Relaxed surfaces of Hf31C16N16 (R3m)

Miller indices refer to the conventional cell with roughly a = 12.9 Å, c = 15.8 Å. A slab's termination, or an adsorbate's site, needn't be the most stable one. Unless it was free, the lattice is the bulk crystal's, which may come from another functional.

A (10-11) slab (32 C, 62 Hf and 32 N atoms), relaxed in r2SCAN with the first 63 atoms held:
126
Lattice="9.1659 0 0 -0.0011 9.1659 0 0 0 31.1166" pbc="T T F"
Hf 2.257 0.01 12.085
Hf 0.01 2.257 12.085
C 2.288 2.289 12.14
Hf 4.571 2.272 12.147
N 6.882 2.289 12.14
Hf 2.272 4.572 12.147
N 4.585 4.585 12.143
Hf 6.898 4.598 12.124
N 2.288 6.883 12.14
Hf 4.597 6.898 12.124
C 6.881 6.882 12.14
Hf 9.158 6.914 12.109
Hf 6.913 9.159 12.109
C 4.585 0.003 12.151
C 0.002 4.585 12.151
N 0.001 0.001 12.262
N 2.3 0.003 14.439
Hf 4.598 0.014 14.425
C 6.871 0.003 14.437
N 0.003 2.3 14.439
Hf 2.295 2.295 14.425
C 4.585 2.292 14.437
Hf 0.014 4.598 14.425
C 2.291 4.586 14.437
Hf 4.573 4.573 14.45
N 6.879 4.586 14.437
C 0.002 6.871 14.437
N 4.585 6.88 14.437
Hf 6.898 6.898 14.424
Hf 9.16 9.161 14.446
Hf 6.876 2.272 14.451
Hf 2.272 6.876 14.451
C 0 0 16.666
N 4.584 0.003 16.723
N 2.287 2.288 16.735
Hf 4.598 2.296 16.727
C 6.883 2.289 16.734
N 0.003 4.584 16.723
Hf 2.295 4.598 16.727
C 4.585 4.586 16.731
C 2.288 6.883 16.734
N 6.882 6.883 16.733
Hf 6.938 0.01 16.766
Hf 9.16 2.235 16.788
Hf 6.876 4.572 16.75
Hf 0.01 6.938 16.766
Hf 4.571 6.876 16.75
Hf 2.234 9.161 16.788
C 2.357 0.001 19.023
N 6.761 0.002 19.021
Hf 2.235 2.236 19.028
N 4.584 2.301 19.02
Hf 6.938 2.257 19.012
C 0 2.357 19.023
N 2.3 4.584 19.02
Hf 4.598 4.599 19.008
C 6.871 4.586 19.02
Hf 9.161 4.577 19.028
N 0.001 6.761 19.021
Hf 2.257 6.939 19.012
C 4.585 6.872 19.02
Hf 6.914 6.914 19.03
Hf 4.576 9.161 19.028
C 9.157 9.158 7.326
N 4.596 0.009 7.582
N 2.294 2.294 7.602
C 6.869 2.285 7.566
N 0.009 4.596 7.582
C 4.575 4.576 7.566
C 2.284 6.869 7.566
N 6.888 6.889 7.602
Hf 6.939 0.006 7.691
Hf 9.163 2.234 7.659
Hf 4.598 2.287 7.681
Hf 2.286 4.598 7.681
Hf 6.885 4.574 7.659
Hf 0.005 6.939 7.691
Hf 4.573 6.885 7.659
Hf 2.233 9.163 7.659
N 6.786 0.004 9.809
N 4.583 2.296 9.798
C 9.162 2.339 9.821
N 2.295 4.583 9.798
C 6.871 4.583 9.826
N 0.003 6.786 9.809
C 4.582 6.872 9.826
C 2.338 9.163 9.821
Hf 2.225 2.226 9.876
Hf 6.948 2.257 9.872
Hf 4.605 4.605 9.876
Hf 9.155 4.573 9.885
Hf 2.256 6.948 9.872
Hf 6.91 6.911 9.884
Hf 4.572 9.155 9.885
Hf 2.26 0.015 21.234
Hf 0.014 2.26 21.234
Hf 9.151 6.914 21.237
Hf 6.913 9.152 21.237
C 4.588 0.007 21.342
C 2.289 2.289 21.329
Hf 4.566 2.262 21.266
C 0.006 4.588 21.342
Hf 2.261 4.566 21.266
Hf 6.907 4.61 21.26
Hf 4.609 6.907 21.26
C 6.888 6.888 21.328
N 6.883 2.287 21.353
N 4.583 4.584 21.368
N 2.287 6.883 21.353
N 0.003 0.003 21.512
Hf 4.595 0.011 23.503
Hf 2.298 2.298 23.5
Hf 6.871 2.283 23.477
Hf 0.01 4.595 23.503
Hf 4.575 4.575 23.48
Hf 2.282 6.872 23.477
Hf 6.887 6.888 23.501
C 6.878 0.013 23.632
C 4.594 2.306 23.604
N 9.162 2.294 23.602
C 2.305 4.595 23.604
N 6.869 4.578 23.575
C 0.012 6.878 23.632
N 4.577 6.869 23.575
N 2.293 9.163 23.602
Hf 9.158 9.159 23.574

A (10-11) slab (32 C, 62 Hf and 32 N atoms), relaxed in r2SCAN with the first 63 atoms held:
126
Lattice="9.1659 0 0 -0.0011 9.1659 0 0 0 31.1693" pbc="T T F"
N 6.759 0 12.097
Hf 2.233 2.233 12.104
N 4.582 2.299 12.095
Hf 6.936 2.255 12.088
C 9.164 2.355 12.098
N 2.298 4.582 12.095
Hf 4.596 4.596 12.084
C 6.869 4.584 12.095
Hf 9.159 4.575 12.103
N -0.001 6.759 12.097
Hf 2.254 6.936 12.088
C 4.583 6.87 12.095
Hf 6.911 6.912 12.105
C 2.354 9.164 12.098
Hf 4.574 9.159 12.103
Hf 2.255 0.009 14.326
Hf 0.009 2.255 14.326
C 4.584 0.002 14.393
C 2.287 2.287 14.381
Hf 4.57 2.271 14.388
N 6.881 2.288 14.381
C 0.001 4.584 14.393
Hf 2.271 4.571 14.388
N 4.584 4.584 14.384
Hf 6.896 4.597 14.366
N 2.287 6.882 14.381
Hf 4.596 6.897 14.366
C 6.88 6.881 14.382
Hf 9.157 6.913 14.35
Hf 6.911 9.158 14.35
N 0 0 14.503
N 2.299 0.002 16.68
Hf 4.597 0.013 16.666
C 6.87 0.002 16.679
N 0.002 2.299 16.68
Hf 2.294 2.294 16.666
C 4.584 2.291 16.678
Hf 6.875 2.271 16.692
Hf 0.013 4.597 16.666
C 2.29 4.585 16.678
Hf 4.571 4.572 16.691
N 6.878 4.585 16.678
C 0.001 6.87 16.679
Hf 2.271 6.875 16.692
N 4.584 6.879 16.678
Hf 6.896 6.897 16.666
Hf 9.159 9.16 16.687
C -0.001 -0.001 18.907
N 4.583 0.002 18.964
Hf 6.937 0.009 19.007
Hf 9.159 2.234 19.029
N 2.286 2.287 18.977
Hf 4.597 2.294 18.969
C 6.882 2.288 18.975
N 0.002 4.583 18.964
Hf 2.294 4.597 18.969
C 4.584 4.585 18.972
Hf 6.875 4.571 18.992
Hf 0.009 6.937 19.007
C 2.287 6.882 18.975
Hf 4.57 6.875 18.992
N 6.881 6.882 18.975
Hf 2.233 9.16 19.029
N 2.305 0.008 7.522
N 0.007 2.305 7.522
C 4.573 2.284 7.512
C 2.283 4.573 7.512
N 6.881 4.589 7.541
N 4.588 6.882 7.541
C 9.156 6.859 7.491
C 6.858 9.157 7.491
Hf 9.156 9.157 7.531
Hf 4.593 0.011 7.638
Hf 2.298 2.298 7.641
Hf 6.87 2.281 7.618
Hf 0.01 4.593 7.638
Hf 4.574 4.574 7.615
Hf 2.281 6.87 7.618
Hf 6.885 6.886 7.641
N 4.584 0.004 9.748
N 0.003 4.584 9.748
C 9.163 9.165 9.655
N 2.285 2.286 9.764
C 6.882 2.282 9.788
C 4.582 4.582 9.779
C 2.281 6.882 9.788
N 6.885 6.885 9.764
Hf 6.946 0.015 9.881
Hf 9.153 2.226 9.882
Hf 4.607 2.301 9.851
Hf 2.3 4.608 9.851
Hf 6.869 4.565 9.857
Hf 0.014 6.946 9.881
Hf 4.564 6.87 9.857
Hf 2.225 9.153 9.882
Hf 2.225 2.226 21.246
Hf 6.939 2.264 21.234
Hf 4.602 4.603 21.229
Hf 9.153 4.572 21.238
Hf 2.263 6.94 21.234
Hf 6.905 6.906 21.238
Hf 4.571 9.153 21.238
C 2.348 0.003 21.293
N 6.78 0.001 21.302
C 0.002 2.348 21.293
N 4.583 2.293 21.317
N 2.293 4.584 21.317
C 6.876 4.587 21.29
N 0 6.78 21.302
C 4.586 6.877 21.29
Hf 2.245 0.006 23.446
Hf 0.006 2.245 23.446
Hf 4.574 2.267 23.438
Hf 2.267 4.574 23.438
Hf 9.162 6.932 23.411
Hf 6.931 9.163 23.411
N 6.879 2.282 23.512
N 4.579 4.579 23.52
Hf 6.902 4.598 23.46
N 2.281 6.879 23.512
Hf 4.598 6.902 23.46
C 6.89 6.89 23.544
C 4.599 0.012 23.569
C 2.3 2.3 23.55
C 0.012 4.599 23.569
N 9.158 9.159 23.756
